Relaxed structures from a DFT study of these cases:
- the reaction Si(nPr)Cl3 → SiC3H7Cl2* + Cl* (Si(nPr)Cl3 = trichloro(propyl)silane) on amorphous Al2O3 with 7.2 OH per nm²
- the reaction Si(nPr)Cl3 → Si(nPr)Cl2* + Cl* (Si(nPr)Cl3 = trichloro(propyl)silane) on amorphous Al2O3 with 7.2 OH per nm²
- the reaction O-H* + Si(nPr)Cl3 → O-Si(nPr)Cl2* + HCl (Si(nPr)Cl3 = trichloro(propyl)silane) on amorphous Al2O3 with 7.2 OH per nm²
- trichloro(propyl)silane adsorbed on amorphous Al2O3 with 7.2 OH per nm²

They can include metastable forms and reference structures, such as a clean host or a free molecule. Learned potentials proposed many of the starting structures, and made any amorphous part.

A slab (Al36C3Cl2H20O61Si), relaxed in r2SCAN+rVV10 with the first 52 atoms held:
123
Lattice="10.3634 0 0 -0.0736 10.699 0 0 0 32.5" pbc="T T F"
H 0.559 4.656 6
H 9.607 0.713 6.199
H 5.632 10.403 6.731
O 0.467 5.129 6.829
O 9.748 10.666 6.761
H 9.216 6.821 7.071
O 5.081 10.394 7.52
H 5.85 3.325 7.611
H 1.074 0.032 7.696
O 8.667 6.339 7.703
O 9.895 2.857 7.856
O 7.309 9.059 7.923
O 7.394 1.112 8.008
O 5.21 2.731 8.013
O 2.407 3.369 8.13
Al 9.449 4.684 8.081
Al 1.776 5.05 8.104
O 2.843 6.349 8.106
Al 8.641 10.293 8.097
O 1.708 0.529 8.281
Al 1.059 2.227 8.485
Al 5.694 1.061 8.626
O 7.882 4.029 8.639
O 9.609 8.793 8.656
Al 8.473 2.212 8.85
Al 5.698 9.097 8.78
Al 8.071 7.672 8.858
O 3.776 9.044 9.201
Al 3.864 3.176 9.336
O 0.419 4.942 9.326
O 9.387 0.712 9.424
Al 3.141 7.388 9.432
O 4.031 1.361 9.509
O 6.329 7.542 9.528
Al 2.936 10.63 9.5
O 5.972 10.427 9.972
Al 6.879 4.149 10.114
O 0.801 2.328 10.245
O 5.134 4.168 10.174
Al 10.305 8.272 10.16
O 1.593 7.613 10.329
O 9.011 7.104 10.36
O 7.605 2.534 10.503
O 2.728 4.054 10.619
Al 0.226 0.58 10.739
O 4.096 6.629 10.674
Al 0.954 4.024 10.781
O 1.936 10.629 10.955
O 7.274 5.504 11.122
Al 5.875 6.843 11.183
O 9.971 9.604 11.252
Al 4.009 4.947 11.604
Al 5.877 10.118 11.641
Al 8.891 5.932 11.705
O 10.064 4.556 11.949
Al 8.005 1.811 12.09
Al 1.994 7.274 12.083
O 9.726 1.309 12.202
O 6.368 8.454 12.2
O 4.383 10.549 12.503
O 6.872 0.548 12.584
O 2.484 5.651 12.576
O 5.237 5.972 12.619
O 0.284 7.436 12.67
Al 2.55 10.394 12.684
O 4.494 3.597 12.804
Al 10.101 9.137 12.901
O 2.752 8.531 13.068
O 7.604 3.11 13.177
O 2.305 1.437 13.304
O 8.624 5.933 13.51
O 0.894 10.236 13.521
Al 0.384 1.222 13.708
Al 3.513 2.545 13.797
Al 6.013 3.35 13.804
Al 9.707 4.357 13.818
Al 7.078 8.522 13.881
Al 5.374 0.234 14.039
O 8.827 8.618 13.96
O 0.211 2.887 14.34
Al 2.262 5.399 14.315
Al 5.148 6.159 14.323
O 5.069 1.914 14.501
O 0.559 5.522 14.533
Al 9.961 7.049 14.461
O 2.591 3.712 14.803
O 6.501 7.158 14.806
O 6.641 10.006 14.806
H 1.64 3.343 14.859
O 6.041 4.729 14.928
O 3.506 6.557 14.885
Al 2.859 8.345 14.941
O 3.916 9.983 14.912
O 9.44 0.835 14.951
Al 7.657 5.636 15.106
O 1.001 8.043 15.181
O 8.648 4.155 15.34
Al 9.259 2.52 15.728
Al 8.055 10.653 15.71
O 8.866 6.755 15.939
H 3.95 10.031 15.885
H 0.876 8.283 16.108
O 7.694 1.602 16.368
H 8.58 7.592 16.363
O 3.033 8.605 16.696
O 8.434 9.396 16.843
H 7.065 1.909 17.022
O 10.274 2.597 17.145
H 3.049 7.857 17.293
H 8.913 9.602 17.648
Cl 1.388 5.138 17.887
Si 0.178 3.526 18.397
H 9.377 0.813 18.809
H 0.564 0.002 19.028
Cl 8.748 4.335 19.063
H 1.918 2.213 19.401
C 10.074 0.435 19.56
C 0.995 2.645 19.808
H 9.506 10.338 20.121
C 0.16 1.555 20.494
H 1.308 3.397 20.539
H 9.646 2.012 20.96
H 0.751 1.126 21.309

A slab (Al36C3Cl2H20O61Si), relaxed in r2SCAN+rVV10 with the first 52 atoms held:
123
Lattice="10.3634 0 0 -0.0736 10.699 0 0 0 32.5" pbc="T T F"
H 0.559 4.656 6
H 9.607 0.713 6.198
H 5.632 10.403 6.731
O 0.467 5.129 6.828
O 9.748 10.666 6.761
H 9.216 6.821 7.071
O 5.081 10.394 7.52
H 5.85 3.325 7.611
H 1.074 0.032 7.696
O 8.667 6.339 7.703
O 9.895 2.857 7.856
O 7.309 9.059 7.923
O 7.394 1.112 8.008
O 5.21 2.731 8.013
O 2.407 3.369 8.13
Al 9.449 4.684 8.081
Al 1.776 5.05 8.104
O 2.843 6.349 8.106
Al 8.641 10.293 8.097
O 1.708 0.529 8.281
Al 1.059 2.227 8.485
Al 5.694 1.061 8.626
O 7.882 4.029 8.639
O 9.609 8.793 8.656
Al 8.473 2.212 8.85
Al 5.698 9.097 8.78
Al 8.071 7.672 8.858
O 3.776 9.044 9.201
Al 3.864 3.176 9.336
O 0.419 4.942 9.326
O 9.387 0.712 9.424
Al 3.141 7.388 9.432
O 4.031 1.361 9.509
O 6.329 7.542 9.528
Al 2.936 10.63 9.5
O 5.972 10.427 9.972
Al 6.879 4.149 10.114
O 0.801 2.328 10.245
O 5.134 4.168 10.174
Al 10.305 8.272 10.16
O 1.593 7.613 10.329
O 9.011 7.104 10.36
O 7.605 2.534 10.503
O 2.728 4.054 10.619
Al 0.226 0.58 10.739
O 4.096 6.629 10.674
Al 0.954 4.024 10.781
O 1.936 10.629 10.955
O 7.274 5.504 11.122
Al 5.875 6.843 11.183
O 9.971 9.604 11.252
Al 4.009 4.947 11.604
Al 5.877 10.119 11.641
Al 8.892 5.932 11.705
O 10.066 4.558 11.949
Al 8.005 1.811 12.09
Al 1.994 7.274 12.084
O 9.725 1.309 12.199
O 6.367 8.454 12.2
O 4.382 10.548 12.504
O 6.871 0.548 12.586
O 2.484 5.651 12.576
O 5.237 5.972 12.619
O 0.285 7.437 12.672
Al 2.549 10.394 12.684
O 4.494 3.598 12.805
Al 10.1 9.138 12.9
O 2.753 8.531 13.069
O 7.604 3.109 13.18
O 2.302 1.438 13.301
O 8.625 5.933 13.51
O 0.894 10.236 13.522
Al 0.382 1.222 13.705
Al 3.511 2.545 13.795
Al 6.013 3.348 13.806
Al 9.708 4.359 13.819
Al 7.077 8.522 13.88
Al 5.37 0.234 14.041
O 8.825 8.616 13.958
O 0.208 2.887 14.336
Al 2.262 5.4 14.315
Al 5.148 6.157 14.323
O 5.066 1.913 14.5
O 0.559 5.524 14.537
Al 9.961 7.051 14.462
O 2.59 3.711 14.802
O 6.502 7.157 14.805
O 6.635 10.003 14.806
O 9.432 0.833 14.94
H 1.639 3.342 14.858
O 6.042 4.729 14.929
O 3.507 6.557 14.886
Al 2.859 8.345 14.941
O 3.907 9.988 14.914
Al 7.658 5.636 15.106
O 1.003 8.044 15.184
O 8.651 4.158 15.345
Al 9.253 2.517 15.721
Al 8.049 10.656 15.706
O 8.865 6.759 15.94
H 3.939 10.041 15.886
H 0.887 8.268 16.117
O 7.684 1.608 16.355
H 8.575 7.597 16.359
O 3.035 8.601 16.698
O 8.427 9.406 16.847
H 7.083 1.903 17.038
O 10.286 2.551 17.124
H 3.07 7.851 17.292
H 9 9.602 17.59
Cl 1.449 5.053 17.92
H 0.426 0.306 17.987
Si 0.293 3.395 18.408
H 1.797 10.489 18.842
C 0.73 10.689 18.962
H 0.257 9.744 19.245
H 2.23 2.261 19.338
Cl 8.915 4.144 19.254
C 1.202 2.413 19.689
C 0.552 1.058 20.023
H 9.839 1.191 20.171
H 1.275 3.037 20.584
H 0.944 0.705 20.981

A slab (Al36C3Cl3H21O61Si), relaxed in r2SCAN+rVV10 with the first 52 atoms held:
125
Lattice="10.3634 0 0 -0.0736 10.699 0 0 0 32.5" pbc="T T F"
H 0.559 4.656 6
H 9.607 0.713 6.198
H 5.632 10.403 6.731
O 0.467 5.129 6.828
O 9.748 10.666 6.761
H 9.216 6.821 7.071
O 5.081 10.394 7.52
H 5.85 3.325 7.611
H 1.074 0.032 7.696
O 8.667 6.339 7.703
O 9.895 2.857 7.856
O 7.309 9.059 7.923
O 7.394 1.112 8.008
O 5.21 2.731 8.013
O 2.407 3.369 8.13
Al 9.449 4.684 8.081
Al 1.776 5.05 8.104
O 2.843 6.349 8.106
Al 8.641 10.293 8.097
O 1.708 0.529 8.281
Al 1.059 2.227 8.485
Al 5.694 1.061 8.626
O 7.882 4.029 8.639
O 9.609 8.793 8.656
Al 8.473 2.212 8.85
Al 5.698 9.097 8.78
Al 8.071 7.672 8.858
O 3.776 9.044 9.201
Al 3.864 3.176 9.336
O 0.419 4.942 9.326
O 9.387 0.712 9.424
Al 3.141 7.388 9.432
O 4.031 1.361 9.509
O 6.329 7.542 9.528
Al 2.936 10.63 9.5
O 5.972 10.427 9.972
Al 6.879 4.149 10.114
O 0.801 2.328 10.245
O 5.134 4.168 10.174
Al 10.305 8.272 10.16
O 1.593 7.613 10.329
O 9.011 7.104 10.36
O 7.605 2.534 10.503
O 2.728 4.054 10.619
Al 0.226 0.58 10.739
O 4.096 6.629 10.674
Al 0.954 4.024 10.781
O 1.936 10.629 10.955
O 7.274 5.504 11.122
Al 5.875 6.843 11.183
O 9.971 9.604 11.252
Al 4.009 4.947 11.604
Al 5.87 10.131 11.639
Al 8.894 5.922 11.687
O 10.05 4.529 11.949
Al 8.007 1.826 12.092
Al 2.014 7.274 12.08
O 9.725 1.31 12.234
O 6.38 8.458 12.183
O 6.843 0.601 12.543
O 4.367 10.524 12.494
O 2.479 5.647 12.562
O 5.244 5.972 12.614
O 0.288 7.416 12.645
Al 2.528 10.397 12.704
O 4.501 3.574 12.782
Al 10.085 9.111 12.892
O 2.724 8.542 13.08
O 7.654 3.145 13.193
O 2.29 1.4 13.354
O 8.622 5.92 13.496
O 0.84 10.209 13.57
Al 0.289 1.151 13.79
Al 3.48 2.565 13.828
Al 6.011 3.322 13.782
Al 9.654 4.329 13.798
Al 7.093 8.517 13.85
Al 5.327 0.222 14.032
O 8.842 8.533 13.965
Al 2.276 5.346 14.305
Al 5.145 6.147 14.317
O 0.263 2.873 14.393
Al 10.001 7.019 14.396
O 5.07 1.904 14.486
O 0.549 5.479 14.516
H 1.256 3.224 14.656
O 6.666 10.015 14.698
O 2.567 3.705 14.781
O 6.527 7.145 14.79
O 6.054 4.715 14.903
O 3.513 6.548 14.85
O 3.925 9.946 14.919
O 9.269 0.899 15.033
Al 2.862 8.322 14.967
Al 7.638 5.624 15.052
O 1.008 7.986 15.192
O 8.682 4.187 15.368
Al 7.809 0.128 15.884
Al 9.229 2.562 15.899
O 8.885 6.766 15.945
H 3.996 10.122 15.875
H 0.945 8.121 16.152
H 8.668 8.525 16.325
O 7.646 1.832 16.476
H 9.37 6.275 16.62
O 2.898 8.453 16.728
O 8.606 9.397 16.798
H 6.986 2.044 17.14
H 3.696 8.569 17.245
O 10.215 2.567 17.312
H 0.723 2.961 17.334
Cl 5.888 10.493 17.467
Cl 0.334 8.279 18.529
Si 8.863 9.192 18.462
H 9.442 0.841 18.638
Cl 7.537 7.819 19.167
C 8.948 0.118 19.304
H 7.906 0.436 19.406
H 0.253 10.506 20.547
H 10.062 2.242 20.647
C 9.65 0.119 20.67
C 9.601 1.503 21.306
H 9.108 10.085 21.336
H 8.57 1.813 21.483
H 10.128 1.519 22.261

A slab (Al36H14O61), relaxed in r2SCAN+rVV10 with the first 52 atoms held:
111
Lattice="10.3634 0 0 -0.0736 10.699 0 0 0 32.5" pbc="T T F"
H 0.559 4.656 6
H 9.607 0.713 6.198
H 5.632 10.403 6.731
O 0.467 5.129 6.828
O 9.748 10.666 6.761
H 9.216 6.821 7.071
O 5.081 10.394 7.52
H 5.85 3.325 7.611
H 1.074 0.032 7.696
O 8.667 6.339 7.703
O 9.895 2.857 7.856
O 7.309 9.059 7.923
O 7.394 1.112 8.008
O 5.21 2.731 8.013
O 2.407 3.369 8.13
Al 9.449 4.684 8.081
Al 1.776 5.05 8.104
O 2.843 6.349 8.106
Al 8.641 10.293 8.097
O 1.708 0.529 8.281
Al 1.059 2.227 8.485
Al 5.694 1.061 8.626
O 7.882 4.029 8.639
O 9.609 8.793 8.656
Al 8.473 2.212 8.85
Al 5.698 9.097 8.78
Al 8.071 7.672 8.858
O 3.776 9.044 9.201
Al 3.864 3.176 9.336
O 0.419 4.942 9.326
O 9.387 0.712 9.424
Al 3.141 7.388 9.432
O 4.031 1.361 9.509
O 6.329 7.542 9.528
Al 2.936 10.63 9.5
O 5.972 10.427 9.972
Al 6.879 4.149 10.114
O 0.801 2.328 10.245
O 5.134 4.168 10.174
Al 10.305 8.272 10.16
O 1.593 7.613 10.329
O 9.011 7.104 10.36
O 7.605 2.534 10.503
O 2.728 4.054 10.619
Al 0.226 0.58 10.739
O 4.096 6.629 10.674
Al 0.954 4.024 10.782
O 1.936 10.629 10.955
O 7.274 5.504 11.122
Al 5.875 6.843 11.183
O 9.971 9.604 11.252
Al 4.009 4.947 11.604
Al 5.878 10.121 11.641
Al 8.893 5.928 11.706
O 10.069 4.555 11.958
Al 8.004 1.818 12.093
Al 1.991 7.278 12.08
O 9.725 1.315 12.203
O 6.367 8.451 12.193
O 4.38 10.543 12.499
O 6.868 0.556 12.585
O 2.477 5.652 12.566
O 5.235 5.974 12.619
O 0.282 7.435 12.672
Al 2.545 10.401 12.687
O 4.491 3.603 12.81
Al 10.098 9.138 12.902
O 2.747 8.532 13.067
O 7.603 3.121 13.176
O 2.3 1.442 13.297
O 8.627 5.931 13.514
O 0.887 10.241 13.525
Al 0.368 1.225 13.719
Al 3.503 2.55 13.798
Al 6.012 3.341 13.811
Al 9.703 4.348 13.834
Al 7.071 8.512 13.871
Al 5.357 0.233 14.035
O 8.82 8.613 13.955
Al 2.259 5.394 14.297
Al 5.144 6.15 14.322
O 0.224 2.891 14.364
O 5.056 1.912 14.498
Al 9.956 7.052 14.458
O 0.56 5.526 14.554
H 1.605 3.335 14.82
O 2.573 3.712 14.8
O 6.499 7.149 14.803
O 6.613 9.985 14.79
O 9.41 0.844 14.938
O 6.037 4.724 14.934
O 3.5 6.549 14.882
Al 2.854 8.346 14.934
O 3.88 10.002 14.905
Al 7.655 5.633 15.101
O 0.994 8.053 15.177
O 8.649 4.158 15.355
Al 8.021 10.663 15.683
Al 9.237 2.51 15.783
O 8.86 6.762 15.946
H 3.9 10.072 15.876
H 0.859 8.339 16.09
O 7.595 1.603 16.285
H 8.564 7.605 16.348
O 3.039 8.593 16.689
O 8.407 9.422 16.836
H 7.011 1.86 16.999
O 10.131 2.433 17.257
H 3.103 7.843 17.278
H 0.118 3.232 17.645
H 8.952 9.659 17.588

A slab (Al36C3Cl2H20O61Si), relaxed in r2SCAN+rVV10 with the first 52 atoms held:
123
Lattice="10.3634 0 0 -0.0736 10.699 0 0 0 32.5" pbc="T T F"
H 0.559 4.656 6
H 9.607 0.713 6.198
H 5.632 10.403 6.731
O 0.467 5.129 6.828
O 9.748 10.666 6.761
H 9.216 6.821 7.071
O 5.081 10.394 7.52
H 5.85 3.325 7.611
H 1.074 0.032 7.696
O 8.667 6.339 7.703
O 9.895 2.857 7.856
O 7.309 9.059 7.923
O 7.394 1.112 8.008
O 5.21 2.731 8.013
O 2.407 3.369 8.13
Al 9.449 4.684 8.081
Al 1.776 5.05 8.104
O 2.843 6.349 8.106
Al 8.641 10.293 8.097
O 1.708 0.529 8.281
Al 1.059 2.227 8.485
Al 5.694 1.061 8.626
O 7.882 4.029 8.639
O 9.609 8.793 8.656
Al 8.473 2.212 8.85
Al 5.698 9.097 8.78
Al 8.071 7.672 8.858
O 3.776 9.044 9.201
Al 3.864 3.176 9.336
O 0.419 4.942 9.326
O 9.387 0.712 9.424
Al 3.141 7.388 9.432
O 4.031 1.361 9.509
O 6.329 7.542 9.528
Al 2.936 10.63 9.5
O 5.972 10.427 9.972
Al 6.879 4.149 10.114
O 0.801 2.328 10.245
O 5.134 4.168 10.174
Al 10.305 8.272 10.16
O 1.593 7.613 10.329
O 9.011 7.104 10.36
O 7.605 2.534 10.503
O 2.728 4.054 10.619
Al 0.226 0.58 10.739
O 4.096 6.629 10.674
Al 0.954 4.024 10.782
O 1.936 10.629 10.955
O 7.274 5.504 11.122
Al 5.875 6.843 11.183
O 9.971 9.604 11.252
Al 4.009 4.947 11.604
Al 5.877 10.121 11.641
Al 8.893 5.928 11.705
O 10.069 4.554 11.959
Al 8.01 1.812 12.092
Al 1.993 7.284 12.08
O 9.733 1.313 12.212
O 6.366 8.452 12.194
O 4.381 10.551 12.502
O 6.877 0.547 12.583
O 2.477 5.659 12.563
O 5.238 5.97 12.617
O 0.285 7.441 12.675
Al 2.545 10.403 12.682
O 4.491 3.596 12.807
Al 10.1 9.144 12.902
O 2.751 8.537 13.065
O 7.606 3.11 13.18
O 2.298 1.447 13.285
O 8.627 5.936 13.511
O 0.893 10.24 13.529
Al 0.386 1.225 13.731
Al 3.507 2.543 13.805
Al 6.011 3.344 13.802
Al 9.707 4.358 13.833
Al 7.075 8.515 13.87
Al 5.364 0.229 14.039
O 8.823 8.619 13.957
Al 2.257 5.41 14.296
Al 5.144 6.151 14.319
O 0.203 2.888 14.384
O 5.066 1.908 14.498
Al 9.96 7.058 14.461
O 0.557 5.528 14.551
H 1.638 3.352 14.843
O 2.584 3.731 14.776
O 6.498 7.153 14.8
O 6.625 9.989 14.794
O 6.039 4.725 14.928
O 3.505 6.554 14.876
Al 2.863 8.344 14.936
O 3.922 9.962 14.914
O 9.424 0.837 14.959
Al 7.652 5.643 15.097
O 1.004 8.051 15.181
O 8.637 4.167 15.349
Al 9.204 2.521 15.741
Al 8.027 10.656 15.69
O 8.859 6.767 15.941
H 3.959 10.021 15.886
H 0.905 8.267 16.118
O 7.606 1.609 16.287
H 8.562 7.609 16.346
O 3.04 8.55 16.701
Cl 2.306 1.172 16.783
H 6.912 1.909 16.873
O 8.399 9.421 16.852
H 3.165 7.772 17.243
O 10.062 2.556 17.26
H 8.99 9.626 17.578
Si 1.082 2.363 17.986
Cl 2.079 4.157 18.217
H 0.586 10.237 18.784
H 9.527 0.403 19.144
C 0.17 0.188 19.521
C 0.946 1.507 19.62
H 1.951 1.331 20.018
H 0.447 2.187 20.32
H 9.792 9.232 20.764
C -0.001 10.158 20.855
H 0.992 9.905 21.231
H 9.945 0.083 21.604

A slab (Al36C3Cl3H21O61Si), relaxed in r2SCAN+rVV10 with the first 52 atoms held:
125
Lattice="10.3634 0 0 -0.0736 10.699 0 0 0 32.5" pbc="T T F"
H 0.559 4.656 6
H 9.607 0.713 6.198
H 5.632 10.403 6.731
O 0.467 5.129 6.828
O 9.748 10.666 6.761
H 9.216 6.821 7.071
O 5.081 10.394 7.52
H 5.85 3.325 7.611
H 1.074 0.032 7.696
O 8.667 6.339 7.703
O 9.895 2.857 7.856
O 7.309 9.059 7.923
O 7.394 1.112 8.008
O 5.21 2.731 8.013
O 2.407 3.369 8.13
Al 9.449 4.684 8.081
Al 1.776 5.05 8.104
O 2.843 6.349 8.106
Al 8.641 10.293 8.097
O 1.708 0.529 8.281
Al 1.059 2.227 8.485
Al 5.694 1.061 8.626
O 7.882 4.029 8.639
O 9.609 8.793 8.656
Al 8.473 2.212 8.85
Al 5.698 9.097 8.78
Al 8.071 7.672 8.858
O 3.776 9.044 9.201
Al 3.864 3.176 9.336
O 0.419 4.942 9.326
O 9.387 0.712 9.424
Al 3.141 7.388 9.432
O 4.031 1.361 9.509
O 6.329 7.542 9.528
Al 2.936 10.63 9.5
O 5.972 10.427 9.972
Al 6.879 4.149 10.114
O 0.801 2.328 10.245
O 5.134 4.168 10.174
Al 10.305 8.272 10.16
O 1.593 7.613 10.329
O 9.011 7.104 10.36
O 7.605 2.534 10.503
O 2.728 4.054 10.619
Al 0.226 0.58 10.739
O 4.096 6.629 10.674
Al 0.954 4.024 10.782
O 1.936 10.629 10.955
O 7.274 5.504 11.122
Al 5.875 6.843 11.183
O 9.971 9.604 11.252
Al 4.009 4.947 11.604
Al 8.887 5.934 11.706
Al 5.927 10.134 11.66
O 10.075 4.565 11.973
Al 8.055 1.809 12.086
Al 1.971 7.259 12.07
O 9.798 1.351 12.221
O 6.365 8.428 12.189
O 7.056 0.46 12.529
O 2.48 5.654 12.579
O 5.227 5.965 12.614
O 4.416 10.518 12.556
O 0.272 7.447 12.687
Al 2.546 10.408 12.675
O 4.507 3.562 12.785
Al 10.068 9.144 12.891
O 2.749 8.524 13.026
O 7.596 3.094 13.174
O 2.312 1.423 13.321
O 8.626 5.95 13.516
O 0.879 10.213 13.529
Al 0.407 1.201 13.763
Al 3.474 2.595 13.845
Al 5.999 3.293 13.804
Al 9.714 4.399 13.838
Al 7.053 8.515 13.86
O 8.808 8.641 13.979
Al 5.188 0.163 14.177
Al 2.271 5.347 14.313
Al 5.138 6.125 14.308
O 0.317 2.931 14.374
O 5.021 1.873 14.518
Al 9.96 7.087 14.499
O 0.57 5.574 14.567
H 1.232 3.246 14.734
O 2.656 3.762 14.827
O 6.474 7.149 14.799
Al 2.796 8.339 14.844
O 6.527 9.968 14.795
O 9.322 0.961 14.883
O 6.039 4.709 14.918
O 3.491 6.6 14.883
O 3.705 9.945 15.001
Al 7.64 5.636 15.087
O 8.651 4.159 15.317
O 1.01 8.117 15.256
Al 8.036 0.008 15.619
H 3.162 10.458 15.686
H 0.753 8.897 15.789
Al 9.1 2.528 15.867
O 8.834 6.766 15.945
O 7.47 1.622 16.258
H 8.543 7.6 16.366
Cl 1.656 0.264 16.618
H 3.479 7.156 16.783
O 8.426 9.503 16.782
O 3.206 8.084 16.883
H 6.957 1.777 17.054
O 9.924 2.596 17.358
H 9.162 9.724 17.362
H 0.315 2.021 17.502
H 5.289 10.092 17.477
Si 2.966 8.442 18.506
C 5.264 10.082 18.572
H 3.296 0.14 18.716
H 7.079 0.657 18.842
H 5.525 1.537 18.775
H 5.826 9.193 18.874
Cl 0.984 8.333 18.952
C 6.024 0.626 19.124
C 3.809 9.981 19.053
Cl 3.867 6.822 19.401
H 3.773 9.975 20.149
H 5.985 0.642 20.215

A slab (Al36H14O61), relaxed in r2SCAN+rVV10 with the first 52 atoms held:
111
Lattice="10.3634 0 0 -0.0736 10.699 0 0 0 32.5" pbc="T T F"
H 0.559 4.656 6
H 9.607 0.713 6.198
H 5.632 10.403 6.731
O 0.467 5.129 6.828
O 9.748 10.666 6.761
H 9.216 6.821 7.071
O 5.081 10.394 7.52
H 5.85 3.325 7.611
H 1.074 0.032 7.696
O 8.667 6.339 7.703
O 9.895 2.857 7.856
O 7.309 9.059 7.923
O 7.394 1.112 8.008
O 5.21 2.731 8.013
O 2.407 3.369 8.13
Al 9.449 4.684 8.081
Al 1.776 5.05 8.104
O 2.843 6.349 8.106
Al 8.641 10.293 8.097
O 1.708 0.529 8.281
Al 1.059 2.227 8.485
Al 5.694 1.061 8.626
O 7.882 4.029 8.639
O 9.609 8.793 8.656
Al 8.473 2.212 8.85
Al 5.698 9.097 8.78
Al 8.071 7.672 8.858
O 3.776 9.044 9.201
Al 3.864 3.176 9.336
O 0.419 4.942 9.326
O 9.387 0.712 9.424
Al 3.141 7.388 9.432
O 4.031 1.361 9.509
O 6.329 7.542 9.528
Al 2.936 10.63 9.5
O 5.972 10.427 9.972
Al 6.879 4.149 10.114
O 0.801 2.328 10.245
O 5.134 4.168 10.174
Al 10.305 8.272 10.16
O 1.593 7.613 10.329
O 9.011 7.104 10.36
O 7.605 2.534 10.503
O 2.728 4.054 10.619
Al 0.226 0.58 10.739
O 4.096 6.629 10.674
Al 0.954 4.024 10.782
O 1.936 10.629 10.955
O 7.274 5.504 11.122
Al 5.875 6.843 11.183
O 9.971 9.604 11.252
Al 4.009 4.947 11.604
Al 5.888 10.121 11.641
Al 8.892 5.934 11.701
O 10.053 4.545 11.95
Al 8.016 1.818 12.086
Al 1.987 7.265 12.084
O 9.744 1.326 12.217
O 6.375 8.449 12.193
O 4.388 10.533 12.499
O 6.888 0.556 12.574
O 2.478 5.649 12.571
O 5.234 5.971 12.621
O 0.263 7.421 12.66
Al 2.553 10.393 12.685
O 4.518 3.564 12.766
Al 10.095 9.122 12.897
O 2.733 8.532 13.063
O 7.636 3.125 13.176
O 2.313 1.422 13.329
O 8.61 5.928 13.51
O 0.881 10.223 13.529
Al 0.407 1.205 13.713
Al 3.497 2.588 13.833
Al 6.016 3.335 13.779
Al 9.672 4.36 13.809
Al 7.064 8.505 13.875
Al 5.349 0.234 14.039
O 8.816 8.625 13.968
O 0.304 2.915 14.338
Al 2.266 5.352 14.318
Al 5.128 6.141 14.326
O 5.077 1.912 14.5
O 0.546 5.512 14.524
Al 9.957 7.035 14.46
H 1.245 3.254 14.666
O 2.626 3.736 14.795
O 6.488 7.145 14.807
O 6.627 9.996 14.78
O 6.046 4.714 14.917
O 3.491 6.569 14.881
Al 2.844 8.333 14.934
O 3.902 9.976 14.909
O 9.44 0.912 14.958
Al 7.643 5.625 15.097
O 0.979 8.042 15.172
O 8.654 4.132 15.34
Al 8.053 10.654 15.649
Al 9.195 2.523 15.869
O 8.854 6.739 15.938
H 3.922 10.036 15.881
H 0.824 8.364 16.068
O 7.617 1.564 16.343
H 8.569 7.582 16.345
O 2.997 8.622 16.692
O 8.492 9.408 16.78
H 6.9 1.824 16.921
O 10.154 2.654 17.28
H 3.006 7.874 17.288
H 0.343 1.952 17.615
H 8.769 9.626 17.67
